Relaxed structures: P21/c LaTaO4(001) on P63mc AlN(11-20)

2 cells of LaTaO4(001) on 3 of AlN(11-20), with [010] along [1-100]; the film is strained by −2.1% and −3.4% in the plane and +3.2% along its normal. The learned potential PET-MAD placed the film on the substrate, for up to three pairs of terminations. DFT then relaxed up to 6 Å on each side of the interface, with the rest of the substrate held and the rest of the film rigid, and the same atoms of each slab alone.

The interface (72 Al, 20 La, 72 N, 80 O and 20 Ta atoms), relaxed in r2SCAN+rVV10:
264
Lattice="0 5.3721 0 -14.9154 0 0 0 0 50.4" pbc="T T F"
N -11.808 0.896 6.518
N -6.837 0.896 6.518
N -1.865 0.896 6.518
N -14.293 4.478 6.519
N -9.321 4.478 6.519
N -4.349 4.478 6.519
Al -10.046 0.734 6.689
Al -5.074 0.734 6.689
Al -0.102 0.734 6.689
Al -12.53 4.64 6.686
Al -7.559 4.64 6.686
Al -2.587 4.64 6.686
N -14.324 1.79 8.038
Al -12.428 1.804 8.001
N -9.353 1.79 8.038
Al -7.456 1.804 8.001
N -4.381 1.79 8.038
Al -2.484 1.804 8.001
N -11.838 3.582 8.037
Al -9.943 3.568 8
N -6.867 3.582 8.037
Al -4.971 3.568 8
N -1.895 3.582 8.037
Al 0.001 3.568 8
N -11.853 0.905 9.594
Al -9.953 0.891 9.613
N -6.881 0.905 9.594
Al -4.981 0.891 9.613
N -1.909 0.905 9.594
Al -0.009 0.891 9.613
N -14.338 4.468 9.593
Al -12.438 4.482 9.612
N -9.366 4.468 9.593
Al -7.466 4.482 9.612
N -4.395 4.468 9.593
Al -2.494 4.482 9.612
N -14.333 1.79 11.146
Al -12.438 1.794 11.148
N -9.361 1.79 11.146
Al -7.466 1.794 11.148
N -4.39 1.79 11.146
Al -2.494 1.794 11.148
N -11.848 3.582 11.146
Al -9.952 3.579 11.148
N -6.876 3.582 11.146
Al -4.98 3.579 11.148
N -1.904 3.582 11.146
Al -0.009 3.579 11.148
N -11.849 0.895 12.695
Al -9.952 0.895 12.695
N -6.878 0.895 12.695
Al -4.98 0.895 12.695
N -1.906 0.895 12.695
Al -0.008 0.895 12.695
N -14.335 4.477 12.695
Al -12.438 4.477 12.695
N -9.364 4.477 12.695
Al -7.466 4.477 12.695
N -4.392 4.477 12.695
Al -2.494 4.477 12.695
N -14.335 1.791 14.246
Al -12.438 1.791 14.246
N -9.364 1.791 14.246
Al -7.466 1.791 14.246
N -4.392 1.791 14.246
Al -2.494 1.791 14.246
N -11.849 3.581 14.246
Al -9.952 3.581 14.246
N -6.878 3.581 14.246
Al -4.98 3.581 14.246
N -1.906 3.581 14.246
Al -0.008 3.581 14.246
N -11.849 0.895 15.796
Al -9.952 0.895 15.796
N -6.878 0.895 15.796
Al -4.98 0.895 15.796
N -1.906 0.895 15.796
Al -0.008 0.895 15.796
N -14.335 4.477 15.796
Al -12.438 4.477 15.796
N -9.364 4.477 15.796
Al -7.466 4.477 15.796
N -4.392 4.477 15.796
Al -2.494 4.477 15.796
N -14.335 1.791 17.347
Al -12.438 1.791 17.347
N -9.364 1.791 17.347
Al -7.466 1.791 17.347
N -4.392 1.791 17.347
Al -2.494 1.791 17.347
N -11.849 3.581 17.347
Al -9.952 3.581 17.347
N -6.878 3.581 17.347
Al -4.98 3.581 17.347
N -1.906 3.581 17.347
Al -0.008 3.581 17.347
N -11.844 0.921 18.915
Al -9.952 0.892 18.888
N -6.875 0.889 18.92
Al -4.98 0.875 18.909
N -1.912 0.892 18.881
Al -0.006 0.912 18.892
N -4.399 4.447 18.927
N -14.343 4.498 18.879
Al -12.448 4.502 18.901
N -9.342 4.478 18.877
Al -7.446 4.462 18.919
Al -2.496 4.475 18.901
N -14.338 1.848 20.389
N -9.358 1.77 20.443
Al -2.494 1.795 20.407
Al -9.95 3.567 20.375
Al -0.01 3.626 20.445
N -4.396 1.716 20.49
Al -7.451 1.759 20.499
Al -12.457 1.855 20.469
Al -4.967 3.519 20.483
N -11.839 3.647 20.463
N -6.863 3.558 20.495
N -1.931 3.597 20.47
N -1.864 0.918 21.936
N -9.313 4.445 21.944
N -14.35 4.577 21.942
Al -10.02 0.826 21.958
Al -14.872 0.992 21.994
Al -2.489 4.526 22.037
Al -12.473 4.6 22.045
Al -4.937 0.772 22.084
N -6.849 0.876 22.105
N -11.896 1.017 22.07
N -4.41 4.334 22.115
Al -7.436 4.448 22.066
Al -10.09 3.28 23.115
Al -2.412 2.033 23.268
N -14.403 1.988 23.422
N -9.475 1.671 23.484
Al -0.04 3.697 23.498
N -11.728 3.782 23.531
N -4.154 1.578 23.578
Al -7.662 1.729 23.613
Al -12.609 2.104 23.635
Al -5.029 3.2 23.554
N -1.923 3.737 23.636
N -6.908 3.5 23.657
O -14.096 4.536 24.797
O -7.618 0.735 25.073
O -12.118 1.784 25.334
O -4.999 3.582 25.308
La -10.552 5.357 25.405
La -3.279 5.166 25.549
Ta -6.898 4.448 25.574
O -8.657 3.805 25.834
O -1.108 0.545 26.11
O -5.501 0.647 26.392
Ta -14.452 4.931 26.538
O -14.176 3.091 27.127
O -12.924 0.32 27.218
Ta -12.247 2.264 27.262
Ta -4.936 2.26 27.307
O -6.547 3.385 27.253
O -11.107 3.746 27.31
O -10.586 1.163 27.41
O -3.33 1.055 27.521
O -3.5 3.6 27.461
La -8.737 2.475 27.945
La -1.439 2.19 28.066
O -7.627 0.38 28.38
O -0.251 0.082 28.455
O -5.196 2.023 29.161
O -12.541 2.145 29.186
La -11.491 5.126 29.471
La -4.086 5.075 29.48
O -9.245 3.816 29.767
O -1.79 3.722 29.883
O -9.62 1.04 30.035
O -2.167 0.976 30.054
Ta -8.011 5.268 30.114
Ta -0.58 5.152 30.29
O -13.825 4.213 30.438
O -6.376 4.183 30.373
O -14.757 1.5 31.055
O -7.3 1.5 31.055
Ta -13.12 2.527 31.277
Ta -5.663 2.527 31.277
O -11.541 3.71 31.422
O -4.084 3.71 31.422
O -11.908 1.108 31.589
O -4.45 1.108 31.589
La -9.618 2.46 31.922
La -2.161 2.46 31.922
O -8.412 4.673 32.271
O -0.955 4.673 32.271
O -13.473 2.833 33.134
O -6.015 2.833 33.134
La -12.271 5.045 33.479
La -4.813 5.045 33.479
O -9.989 1.025 33.809
O -2.531 1.025 33.809
O -10.348 3.792 33.974
O -2.89 3.792 33.974
Ta -8.77 4.982 34.126
Ta -1.313 4.982 34.126
O -14.591 0.634 34.348
O -7.134 0.634 34.348
O -8.077 3.306 34.995
O -0.619 3.306 34.995
Ta -13.893 2.308 35.222
Ta -6.436 2.308 35.222
O -12.315 1.115 35.369
O -4.857 1.115 35.369
O -12.65 3.712 35.541
O -5.192 3.712 35.541
La -10.387 2.343 35.871
La -2.929 2.343 35.871
O -9.157 0.155 36.217
O -1.699 0.155 36.217
O -14.251 1.979 37.073
O -6.793 1.979 37.073
La -13.019 5.165 37.42
La -5.561 5.165 37.42
O -10.739 3.789 37.755
O -3.282 3.789 37.755
O -11.091 1.016 37.921
O -3.634 1.016 37.921
Ta -9.507 5.201 38.071
Ta -2.05 5.201 38.071
O -7.867 4.199 38.292
O -0.409 4.199 38.292
O -8.797 1.547 38.909
O -1.339 1.547 38.909
Ta -14.59 2.503 39.029
Ta -7.132 2.503 39.029
O -13.04 3.685 39.3
O -5.582 3.685 39.3
O -13.439 1.079 39.471
O -5.982 1.079 39.471
La -11.027 2.506 39.824
La -3.569 2.506 39.824
O -9.949 4.69 40.096
O -2.491 4.69 40.096
O -7.525 2.918 40.961
O -0.067 2.918 40.961
La -13.643 5.037 41.417
La -6.186 5.037 41.417
O -11.519 1.023 41.674
O -4.062 1.023 41.674
O -11.737 3.722 41.894
O -4.279 3.722 41.894
O -8.557 0.588 42.051
O -1.1 0.588 42.051
Ta -10.238 5.021 42.2
Ta -2.781 5.021 42.2
Ta -7.8 2.38 42.75
Ta -0.342 2.38 42.75
O -9.506 3.178 43.1
O -2.049 3.178 43.1
O -13.87 1.157 43.306
O -6.413 1.157 43.306
O -14.114 3.676 43.417
O -6.656 3.676 43.417
La -11.863 2.259 43.689
La -4.405 2.259 43.689
O -10.686 0.203 43.93
O -3.229 0.203 43.93

The strained slab of P21/c LaTaO4(001) alone (20 La, 80 O and 20 Ta atoms), relaxed in r2SCAN+rVV10:
120
Lattice="0 5.3721 0 -14.9154 0 0 0 0 32" pbc="T T F"
O -11.962 2.903 6.738
O -4.505 2.903 6.738
La -10.766 4.932 6.986
La -3.309 4.931 6.986
O -8.536 0.973 7.254
O -1.079 0.972 7.254
O -8.775 3.825 7.358
O -1.318 3.826 7.358
O -13.138 0.493 7.576
O -5.681 0.493 7.576
Ta -14.84 5.056 7.924
Ta -7.382 5.056 7.924
Ta -12.406 2.33 8.471
Ta -4.949 2.33 8.471
O -14.087 3.273 8.621
O -6.63 3.273 8.621
O -10.912 1.03 8.777
O -3.454 1.03 8.777
O -11.127 3.69 9.009
O -3.669 3.69 9.009
La -8.997 2.341 9.248
La -1.54 2.341 9.248
O -7.656 0.224 9.708
O -0.199 0.224 9.708
O -12.702 1.994 10.568
O -5.244 1.995 10.568
La -11.629 5.185 10.847
La -4.17 5.185 10.847
O -9.198 3.74 11.195
O -1.74 3.741 11.195
O -9.61 0.982 11.365
O -2.153 0.983 11.365
Ta -8.063 5.176 11.644
Ta -0.606 5.176 11.644
O -13.847 4.236 11.773
O -6.389 4.236 11.773
O -14.767 1.491 12.383
O -7.31 1.491 12.383
Ta -13.13 2.518 12.605
Ta -5.673 2.518 12.605
O -11.551 3.7 12.75
O -4.093 3.7 12.75
O -11.918 1.099 12.917
O -4.46 1.099 12.917
La -9.628 2.45 13.25
La -2.171 2.45 13.25
O -8.422 4.664 13.599
O -0.965 4.664 13.599
O -13.483 2.824 14.462
O -6.025 2.824 14.462
La -12.28 5.035 14.807
La -4.823 5.035 14.807
O -9.999 1.016 15.137
O -2.541 1.016 15.137
O -10.358 3.782 15.302
O -2.9 3.782 15.302
Ta -8.78 4.973 15.454
Ta -1.322 4.973 15.454
O -14.601 0.624 15.676
O -7.144 0.624 15.676
O -8.087 3.297 16.323
O -0.629 3.297 16.323
Ta -13.903 2.299 16.55
Ta -6.445 2.299 16.55
O -12.325 1.105 16.697
O -4.867 1.105 16.697
O -12.66 3.703 16.869
O -5.202 3.703 16.869
La -10.397 2.333 17.199
La -2.939 2.333 17.199
O -9.167 0.145 17.545
O -1.709 0.145 17.545
O -14.261 1.97 18.401
O -6.803 1.97 18.401
La -13.029 5.155 18.748
La -5.571 5.155 18.748
O -10.749 3.78 19.083
O -3.292 3.78 19.083
O -11.101 1.006 19.249
O -3.643 1.006 19.249
Ta -9.517 5.191 19.399
Ta -2.06 5.191 19.399
O -7.876 4.19 19.62
O -0.419 4.19 19.62
O -8.807 1.537 20.237
O -1.349 1.537 20.237
Ta -14.6 2.493 20.358
Ta -7.142 2.493 20.358
O -13.05 3.675 20.628
O -5.592 3.675 20.628
O -13.449 1.069 20.799
O -5.992 1.069 20.799
La -11.036 2.496 21.153
La -3.579 2.496 21.153
O -9.959 4.68 21.424
O -2.501 4.68 21.424
O -7.535 2.909 22.289
O -0.077 2.909 22.289
La -13.653 5.027 22.745
La -6.195 5.027 22.745
O -11.529 1.013 23.003
O -4.072 1.013 23.003
O -11.747 3.713 23.222
O -4.289 3.713 23.222
O -8.567 0.578 23.38
O -1.11 0.578 23.38
Ta -10.248 5.011 23.528
Ta -2.791 5.011 23.528
Ta -7.81 2.371 24.078
Ta -0.352 2.371 24.078
O -9.516 3.169 24.428
O -2.059 3.169 24.428
O -13.88 1.147 24.634
O -6.422 1.147 24.634
O -14.124 3.667 24.745
O -6.666 3.667 24.745
La -11.873 2.25 25.017
La -4.415 2.25 25.017
O -10.696 0.193 25.258
O -3.239 0.193 25.258
